Relaxed structures: PbHf0.25Sn0.75O3/BaSn0.5Ge0.5O3 on BaSnO3(001)

Each layer is strained to the substrate's lattice, and an alloy is one ordered cell. In a superlattice, the layers' middles were held while the interfaces relaxed.

Bulk BaSn0.5Ge0.5O3, strained in its (001) plane, started from a⁻a⁻c⁻ tilts (BaSn0.5Ge0.5O3), relaxed in r2SCAN:
{"group": "I4/mmm", "cell": {"a": 5.842, "c": 7.874}, "sites": [["Ba", "4d", 0, 0.5, 0.25], ["Ge", "2b", 0, 0, 0.5], ["O", "4e", 0, 0, 0.2625], ["O", "8h", 0.2431, 0.2431, 0.5], ["Sn", "2a", 0, 0, 0]]}

A superlattice of the two layers (11 Ba, 5 Ge, 3 Hf, 72 O, 13 Pb and 16 Sn atoms), relaxed in r2SCAN:
120
Lattice="5.842 0 0 0 5.842 0 -0.006 -0.0001 47.8292" pbc="T T T"
O 4.393 1.473 0.115
O 4.38 4.396 0.116
Ba 2.925 0 2.013
O 2.789 2.924 1.972
Ba 5.841 2.922 2.013
O 0.1 0.003 2.075
O 4.428 1.422 3.92
O 4.423 4.429 3.92
Ge 0.026 0.001 3.952
O 1.414 1.414 4.002
Sn 2.915 2.923 3.98
O 1.413 4.432 4.002
O 5.806 0.001 5.825
Ba 2.929 0.001 5.921
Ba 5.837 2.922 5.921
O 2.937 2.922 6.019
Sn 0 0 7.874
O 1.502 1.501 7.874
O 4.341 1.501 7.874
Ge 2.921 2.921 7.874
O 1.502 4.341 7.874
O 4.341 4.341 7.874
O 2.922 2.921 9.744
Ba 2.922 0 9.843
Ba 0.001 2.921 9.843
O 0.001 0 9.941
Ge 0.001 0 11.811
O 1.421 1.42 11.811
O 4.423 1.42 11.811
Sn 2.922 2.921 11.811
O 1.421 4.422 11.811
O 4.423 4.422 11.811
O 0.001 0 13.681
Ba 2.922 0 13.78
Ba 0.001 2.921 13.78
O 2.922 2.921 13.878
Sn 0 0 15.743
O 1.503 1.502 15.732
Ge 2.921 2.923 15.738
O 1.503 4.34 15.731
O 4.344 1.503 15.755
O 4.344 4.338 15.756
O 2.896 2.921 17.603
Ba 2.899 0.006 17.704
Ba 0.019 2.919 17.694
O 0.068 5.84 17.802
O 4.453 1.409 19.595
O 4.456 4.418 19.604
O 1.476 1.404 19.743
Sn 2.939 2.943 19.655
O 1.457 4.429 19.733
Ge 5.733 5.838 19.67
O 5.831 0.005 21.52
Pb 2.627 0.111 21.522
O 3.074 2.82 21.642
Ba 5.824 2.93 21.618
O 1.486 1.42 23.484
O 1.45 4.358 23.494
Hf 5.833 0.004 23.659
Sn 2.897 2.944 23.674
O 4.355 1.436 23.845
O 4.437 4.297 23.829
Pb 2.938 0.253 25.64
O 2.589 2.739 25.699
Pb 5.777 3.11 25.673
O 0.279 5.738 25.688
O 4.297 1.372 27.396
O 4.466 4.275 27.404
Sn 5.818 0.017 27.694
Sn 2.932 2.948 27.705
O 1.458 1.444 27.993
O 1.457 4.361 27.981
Pb 2.822 0.187 29.683
O 3.307 2.779 29.702
Pb 0.089 3.07 29.68
O 5.503 5.753 29.69
O 1.469 1.464 31.417
O 1.466 4.374 31.418
Hf -0.002 0 31.721
Sn 2.919 2.921 31.721
O 4.373 1.468 32.025
O 4.37 4.378 32.025
Pb 3.026 0.005 33.742
O 2.504 2.916 33.745
Pb 5.749 2.924 33.741
O 0.353 5.841 33.753
O 4.377 1.462 35.401
O 4.373 4.383 35.4
Sn -0.003 0 35.748
Sn 2.918 2.921 35.748
O 1.464 1.459 36.096
O 1.46 4.379 36.096
O 5.484 0.001 37.744
Pb 0.088 2.918 37.755
O 3.332 2.926 37.751
Pb 2.811 5.837 37.754
O 1.475 1.469 39.474
O 1.461 4.383 39.476
Sn 2.925 2.909 39.752
Hf 5.824 5.828 39.757
O 4.424 1.531 40.049
O 4.322 4.434 40.044
O 0.312 0.119 41.791
Pb 5.757 2.721 41.802
O 2.553 3.091 41.772
Pb 2.979 5.615 41.795
O 4.404 1.515 43.521
O 4.343 4.427 43.513
Sn 2.893 2.89 43.766
Sn 0.009 5.812 43.78
O 1.375 1.555 44.046
O 1.536 4.475 44.051
O 5.544 0.173 45.781
Pb 0.011 2.667 45.801
O 3.212 3.092 45.771
Pb 2.882 5.601 45.803
O 1.393 1.526 47.647
O 1.514 4.463 47.648
Sn 2.939 2.905 47.772
Sn 5.811 5.827 47.807
